Relaxed structures from a DFT study of these cases:
- rutile TiO2 with 1 Ca for Ti and 2 interstitial H in 8 formula units; lowest arrangement found, stress-free
- anatase TiO2 with 1 Ca for Ti and 2 interstitial H in 8 formula units; lowest arrangement found, stress-free

They can include metastable forms, forms that only their symmetry keeps from distorting, and reference structures, such as a clean host or a free molecule. Many lattices were held, and may come from another functional. Learned potentials proposed many of the starting structures, and made any amorphous part.

A crystal, started in the rutile structure (1 Ca, 2 H, 16 O and 7 Ti atoms), loosely relaxed in PBEsol with the lattice free:
26
Lattice="4.4923 4.7034 -0.0136 4.7139 -4.9281 0.0014 -4.5952 0.1218 -6.0204" pbc="T T T"
Ti 0.184 -4.734 -5.956
Ti -0.004 -0.174 -5.994
O -1.292 3.264 -5.984
O 1.426 -3.255 -5.935
Ti 2.604 -2.646 -4.563
O 0.96 -0.771 -4.496
O 3.708 0.67 -4.506
O -0.935 0.892 -4.53
Ca 2.22 2.28 -4.498
O 0.85 4.041 -4.524
O 1.455 -3.32 -3.065
Ti 4.688 -0.076 -3.142
O 3.348 -1.649 -3.04
Ti 0.143 -0.09 -2.934
O 3.243 3.312 -2.754
O 1.18 1.518 -2.686
Ti 2.55 -2.606 -1.623
H 2.627 0.127 -1.551
O 5.609 -0.922 -1.464
O 1.042 -0.791 -1.464
O 3.451 0.693 -1.533
Ti 2.132 2.572 -1.5
O 3.676 -4.017 -1.387
H 4.851 2.146 -0.362
O 5.6 1.489 -0.322
O 3.335 -1.578 -0.218

A crystal, started in the rutile structure (1 Ca, 2 H, 16 O and 7 Ti atoms), loosely relaxed in PBEsol with the lattice free:
26
Lattice="4.5424 4.5617 -0.0014 4.9533 -4.9726 -0.049 -4.7155 0.1749 -6.013" pbc="T T T"
O -3.286 1.567 -5.994
O -1.519 3.324 -5.969
Ti 0.017 0.013 -5.937
O -1.273 -1.367 -5.668
O 1.396 1.236 -5.599
H 2.94 0.128 -4.61
Ti 2.787 -2.726 -4.503
O 3.771 0.645 -4.488
O 0.812 3.771 -4.492
O 0.965 -1.072 -4.399
O -0.897 0.911 -4.402
Ti 2.122 2.501 -4.393
H 0.411 -1.883 -4.338
O 1.545 -3.49 -3.294
O 3.52 -1.616 -3.222
Ti 4.748 -0.181 -2.914
O 3.165 3.175 -2.866
Ti 0.027 0.09 -2.794
O 1.403 1.421 -2.845
O 4.119 -4.133 -1.443
Ca 2.476 -2.553 -1.44
O 5.742 -1.14 -1.431
O 0.926 -0.889 -1.436
O 3.964 0.628 -1.446
Ti 2.11 2.544 -1.399
Ti 0.177 -0.058 -0.009

A crystal, started in the rutile structure (CaTi7H2O16), loosely relaxed in PBEsol with the lattice free:
{"group": "C2", "cell": {"a": 13.638, "b": 6.935, "c": 6.459, "beta": 117.78}, "sites": [["Ca", "2b", 0, 0.7675, 0.5], ["H", "4c", 0.2429, 0.0236, 0.9128], ["O", "2a", 0, 0.5617, 0], ["O", "2a", 0, 0.9237, 0], ["O", "2b", 0, 0.0863, 0.5], ["O", "2b", 0, 0.4383, 0.5], ["O", "4c", 0.1193, 0.2533, 0.3166], ["O", "4c", 0.1196, 0.2527, 0.9264], ["O", "4c", 0.1494, 0.7441, 0.8543], ["O", "4c", 0.1494, 0.7375, 0.4319], ["O", "4c", 0.2449, 0.0478, 0.7641], ["O", "4c", 0.2493, 0.9447, 0.2425], ["Ti", "2a", 0, 0.2977, 0], ["Ti", "4c", 0.1155, 0.2627, 0.6202], ["Ti", "4c", 0.1243, 0.7625, 0.1154], ["Ti", "4c", 0.2468, 0.2163, 0.264]]}

A crystal, started in the rutile structure (1 Ca, 2 H, 16 O and 7 Ti atoms), loosely relaxed in PBEsol with the lattice free:
26
Lattice="4.7059 4.5079 0.0069 4.8795 -4.6804 -0.0401 -4.7715 0.0559 -6.0215" pbc="T T T"
Ti -0.103 -0.109 -5.964
O -1.544 -1.382 -5.942
O 1.495 1.221 -5.915
Ti -0.027 4.501 -5.94
Ca 2.463 -2.38 -4.518
O 0.746 -1.007 -4.488
O 3.939 0.822 -4.509
O -0.789 0.852 -4.505
Ti 2.529 1.997 -4.45
O 0.72 3.603 -4.451
Ti -0.045 -0.115 -3.123
O 1.584 1.135 -3.023
O 3.175 3.144 -3.031
Ti 5.002 -0.216 -2.924
H 2.579 -0.334 -2.787
O 1.546 -3.399 -2.74
O 3.164 -1.146 -2.747
O 4.025 -3.516 -1.569
H 4.653 -2.735 -1.53
O 5.565 -1.206 -1.487
O 0.831 -1.034 -1.481
Ti 2.503 2.123 -1.455
O 3.931 0.882 -1.41
Ti 2.16 -2.327 -1.346
O 8.125 -1.367 -0.298
O 1.428 1.201 -0.232

A crystal, started in the rutile structure (1 Ca, 2 H, 16 O and 7 Ti atoms), loosely relaxed in PBEsol with the lattice free:
26
Lattice="4.4105 4.6761 -0.01 4.7492 -5.0194 -0.0357 -4.5506 0.1551 -6.0142" pbc="T T T"
O 1.42 -3.317 -5.957
Ti 0.081 0.008 -6.008
O -1.417 3.339 -5.929
Ti 2.581 -2.756 -4.553
O 1.007 -0.733 -4.505
H 2.647 -0.012 -4.527
O 3.474 0.553 -4.525
O -0.95 0.869 -4.521
Ca 2.236 2.457 -4.533
O 0.763 4.115 -4.509
O 1.428 -3.357 -3.093
O 3.322 -1.701 -3.098
Ti 4.696 -0.221 -3.083
Ti 0.149 -0.028 -2.974
O 1.212 1.516 -2.741
O 3.217 3.307 -2.719
Ti 2.577 -2.694 -1.552
O 5.572 -1.021 -1.569
O 3.764 -4.099 -1.471
H 2.648 0.103 -1.519
O 3.448 0.701 -1.521
Ti 2.095 2.573 -1.481
O 1.031 -0.772 -1.444
O 3.396 -1.586 -0.315
O 5.761 1.29 -0.31
Ti 0.068 -0.011 -0.052

A crystal, started in the rutile structure (CaTi7H2O16), relaxed in PBEsol with the lattice free:
{"group": "Cm", "cell": {"a": 9.167, "b": 12.055, "c": 6.443, "beta": 131.21}, "sites": [["Ca", "2a", 0.3592, 0.5, 0.4787], ["H", "4b", 0.1049, 0.2546, 0.0418], ["O", "2a", 0.0396, 0.5, 0.1483], ["O", "2a", 0.0605, 0, 0.1765], ["O", "2a", 0.1861, 0, 0.8328], ["O", "2a", 0.1973, 0.5, 0.8434], ["O", "4b", 0.0748, 0.2543, 0.1649], ["O", "4b", 0.1752, 0.2504, 0.8322], ["O", "4b", 0.355, 0.1197, 0.678], ["O", "4b", 0.3593, 0.3519, 0.6959], ["O", "4b", 0.3837, 0.1194, 0.3148], ["O", "4b", 0.3989, 0.3485, 0.3114], ["Ti", "2a", 0.3257, 0, 0.4569], ["Ti", "4b", 0.3596, 0.3756, 0.9865], ["Ti", "4b", 0.3631, 0.1157, 0.9951], ["Ti", "4b", 0.4019, 0.2469, 0.5293]]}

A crystal, started in the rutile structure (CaTi7H2O16), relaxed in r2SCAN+rVV10 with the lattice free:
{"group": "Cm", "cell": {"a": 9.163, "b": 12.096, "c": 6.444, "beta": 131.43}, "sites": [["Ca", "2a", 0.3588, 0.5, 0.478], ["H", "4b", 0.1038, 0.2553, 0.0449], ["O", "2a", 0.0391, 0.5, 0.1473], ["O", "2a", 0.0613, 0, 0.1772], ["O", "2a", 0.1853, 0, 0.8324], ["O", "2a", 0.195, 0.5, 0.84], ["O", "4b", 0.0755, 0.2545, 0.1673], ["O", "4b", 0.1757, 0.2503, 0.8298], ["O", "4b", 0.3554, 0.1201, 0.6781], ["O", "4b", 0.3605, 0.3523, 0.6968], ["O", "4b", 0.384, 0.1198, 0.3149], ["O", "4b", 0.3986, 0.349, 0.3105], ["Ti", "2a", 0.3289, 0, 0.4605], ["Ti", "4b", 0.3594, 0.3758, 0.9857], ["Ti", "4b", 0.3623, 0.1156, 0.9943], ["Ti", "4b", 0.4013, 0.2474, 0.5279]]}

A crystal, started in the rutile structure (CaTi7H2O16), relaxed in LDA with the lattice free:
{"group": "Cm", "cell": {"a": 8.984, "b": 11.97, "c": 6.392, "beta": 131.34}, "sites": [["Ca", "2a", 0.362, 0.5, 0.4825], ["H", "4b", 0.1075, 0.2527, 0.0354], ["O", "2a", 0.0425, 0.5, 0.1463], ["O", "2a", 0.0612, 0, 0.1749], ["O", "2a", 0.1856, 0, 0.8395], ["O", "2a", 0.1888, 0.5, 0.8381], ["O", "4b", 0.0769, 0.2527, 0.1615], ["O", "4b", 0.1742, 0.2498, 0.8385], ["O", "4b", 0.3516, 0.1201, 0.6767], ["O", "4b", 0.3521, 0.3523, 0.6904], ["O", "4b", 0.3893, 0.1197, 0.3204], ["O", "4b", 0.4022, 0.3492, 0.3146], ["Ti", "2a", 0.3352, 0, 0.4661], ["Ti", "4b", 0.3595, 0.3765, 0.9873], ["Ti", "4b", 0.364, 0.1163, 0.9961], ["Ti", "4b", 0.3955, 0.2474, 0.5235]]}
